Relaxed structures: Fm-3m Pt(111) on P63/mmc Ti2GaC(0001)

9 cells of Pt(111) on 7 of Ti2GaC(0001), with [01-1] along [5-4-10]; the film is strained by −2.9% and −2.9% in the plane and +4.0% along its normal. The learned potential PET-MAD placed the film on the substrate, for up to three pairs of terminations. DFT then relaxed up to 6 Å on each side of the interface, with the rest of the substrate held and the rest of the film rigid, and the same atoms of each slab alone.

The interface (C14Ga14Pt54Ti28), relaxed in r2SCAN+rVV10:
110
Lattice="-1.5322 7.9615 0 -6.1288 -5.3077 0 0 0 38.4" pbc="T T F"
Ga -6.127 -3.539 6.606
Ga -4.595 -0.885 6.606
Ga -1.531 -0.885 6.606
Ga -6.127 1.769 6.606
Ga -3.063 1.769 6.606
Ga -4.595 4.423 6.606
Ga -1.531 4.423 6.606
Ti -6.131 -1.769 8.732
Ti -3.066 -1.769 8.732
Ti -4.598 0.885 8.732
Ti -1.534 0.885 8.732
Ti -6.131 3.539 8.732
Ti -3.066 3.539 8.732
Ti -1.534 6.193 8.732
C -4.599 -2.654 9.889
C -6.131 -0.001 9.889
C -3.067 -0.001 9.889
C -0.002 -0.001 9.889
C -4.599 2.653 9.889
C -1.534 2.653 9.889
C -3.067 5.307 9.889
Ti -6.131 -3.538 11.029
Ti -4.599 -0.884 11.029
Ti -1.535 -0.884 11.029
Ti -6.131 1.769 11.029
Ti -3.067 1.769 11.029
Ti -4.599 4.423 11.029
Ti -1.535 4.423 11.029
Ga -6.129 -1.769 13.188
Ga -3.064 -1.769 13.188
Ga -4.597 0.885 13.188
Ga -1.532 0.885 13.188
Ga -6.129 3.538 13.188
Ga -3.064 3.538 13.188
Ga -1.532 6.192 13.188
Ti -6.128 -3.541 15.352
Ti -4.59 -0.886 15.373
Ti -1.535 -0.874 15.361
Ti -6.135 1.766 15.373
Ti -3.062 1.779 15.37
Ti -4.602 4.415 15.359
Ti -1.518 4.424 15.363
C -4.573 -2.663 16.501
C -6.114 -0.006 16.531
C -3.064 0.013 16.521
C -0.018 -0.015 16.507
C -4.606 2.652 16.519
C -1.53 2.677 16.505
C -3.064 5.308 16.46
Ti -6.09 -1.811 17.672
Ti -3.018 -1.758 17.67
Ti -4.591 0.897 17.677
Ti -1.516 0.931 17.671
Ti -6.182 3.53 17.67
Ti -3.09 3.568 17.667
Ti -1.548 6.146 17.674
Pt -6.139 -3.584 19.785
Pt -3.082 5.266 19.823
Pt -4.173 -1.809 19.892
Pt -6.707 -0.892 19.914
Pt -2.071 -0.108 19.895
Pt -7.108 1.776 19.911
Pt -2.548 2.534 19.885
Pt -5.049 3.496 19.899
Pt -4.611 0.825 20.135
Pt -4.609 -3.297 22.31
Pt -2.576 -1.539 22.341
Pt -0.526 0.25 22.308
Pt -1.034 2.897 22.309
Pt -3.572 3.785 22.343
Pt -1.559 5.565 22.346
Pt -5.14 -0.655 22.394
Pt -3.062 1.121 22.393
Pt -5.631 2.033 22.397
Pt -5.628 -2.121 24.714
Pt -3.584 -0.35 24.732
Pt -6.142 0.542 24.733
Pt -1.537 1.428 24.71
Pt -4.09 2.313 24.736
Pt -6.653 3.197 24.711
Pt -2.047 4.082 24.717
Pt -4.606 4.957 24.719
Pt -2.567 6.736 24.715
Pt -6.156 -3.66 27.068
Pt -4.113 -1.891 27.068
Pt -6.667 -1.007 27.068
Pt -2.07 -0.122 27.068
Pt -4.624 0.763 27.068
Pt -7.177 1.647 27.068
Pt -2.581 2.532 27.068
Pt -5.134 3.417 27.068
Pt -3.091 5.186 27.068
Pt -4.622 -3.366 29.416
Pt -2.579 -1.597 29.416
Pt -5.133 -0.712 29.416
Pt -0.536 0.173 29.416
Pt -3.09 1.057 29.416
Pt -5.644 1.942 29.416
Pt -1.047 2.826 29.416
Pt -3.601 3.711 29.416
Pt -1.558 5.48 29.416
Pt -5.646 -2.186 31.807
Pt -3.603 -0.417 31.807
Pt -6.157 0.468 31.807
Pt -1.56 1.353 31.807
Pt -4.114 2.237 31.807
Pt -6.668 3.122 31.807
Pt -2.071 4.007 31.807
Pt -4.625 4.891 31.807
Pt -2.582 6.66 31.807

The strained slab of Fm-3m Pt(111) alone (Pt54), relaxed in r2SCAN+rVV10:
54
Lattice="-1.5322 7.9615 0 -6.1288 -5.3077 0 0 0 25.6" pbc="T T F"
Pt -5.804 -2.645 6.869
Pt -3.761 -0.876 6.869
Pt -6.315 0.008 6.869
Pt -1.718 0.893 6.869
Pt -4.272 1.778 6.869
Pt -6.826 2.662 6.869
Pt -2.229 3.547 6.869
Pt -4.783 4.431 6.869
Pt -2.74 6.201 6.869
Pt -4.382 -2.668 9.258
Pt -2.339 -0.899 9.258
Pt -4.893 -0.015 9.258
Pt -0.296 0.87 9.258
Pt -2.85 1.754 9.258
Pt -5.404 2.639 9.258
Pt -0.807 3.524 9.258
Pt -3.361 4.408 9.258
Pt -1.318 6.178 9.258
Pt -5.544 -1.895 11.618
Pt -3.501 -0.126 11.618
Pt -6.055 0.759 11.618
Pt -1.459 1.644 11.618
Pt -4.012 2.528 11.618
Pt -6.566 3.413 11.618
Pt -1.969 4.298 11.618
Pt -4.523 5.182 11.618
Pt -2.48 6.951 11.618
Pt -6.135 -3.6 13.97
Pt -4.092 -1.831 13.97
Pt -6.646 -0.946 13.97
Pt -2.049 -0.062 13.97
Pt -4.603 0.823 13.97
Pt -7.156 1.708 13.97
Pt -2.56 2.592 13.97
Pt -5.113 3.477 13.97
Pt -3.07 5.246 13.97
Pt -4.601 -3.306 16.317
Pt -2.558 -1.536 16.317
Pt -5.112 -0.652 16.317
Pt -0.515 0.233 16.317
Pt -3.069 1.117 16.317
Pt -5.623 2.002 16.317
Pt -1.026 2.886 16.317
Pt -3.58 3.771 16.317
Pt -1.537 5.54 16.317
Pt -5.625 -2.126 18.708
Pt -3.582 -0.356 18.708
Pt -6.136 0.528 18.708
Pt -1.539 1.413 18.708
Pt -4.093 2.297 18.708
Pt -6.647 3.182 18.708
Pt -2.05 4.067 18.708
Pt -4.604 4.951 18.708
Pt -2.561 6.721 18.708
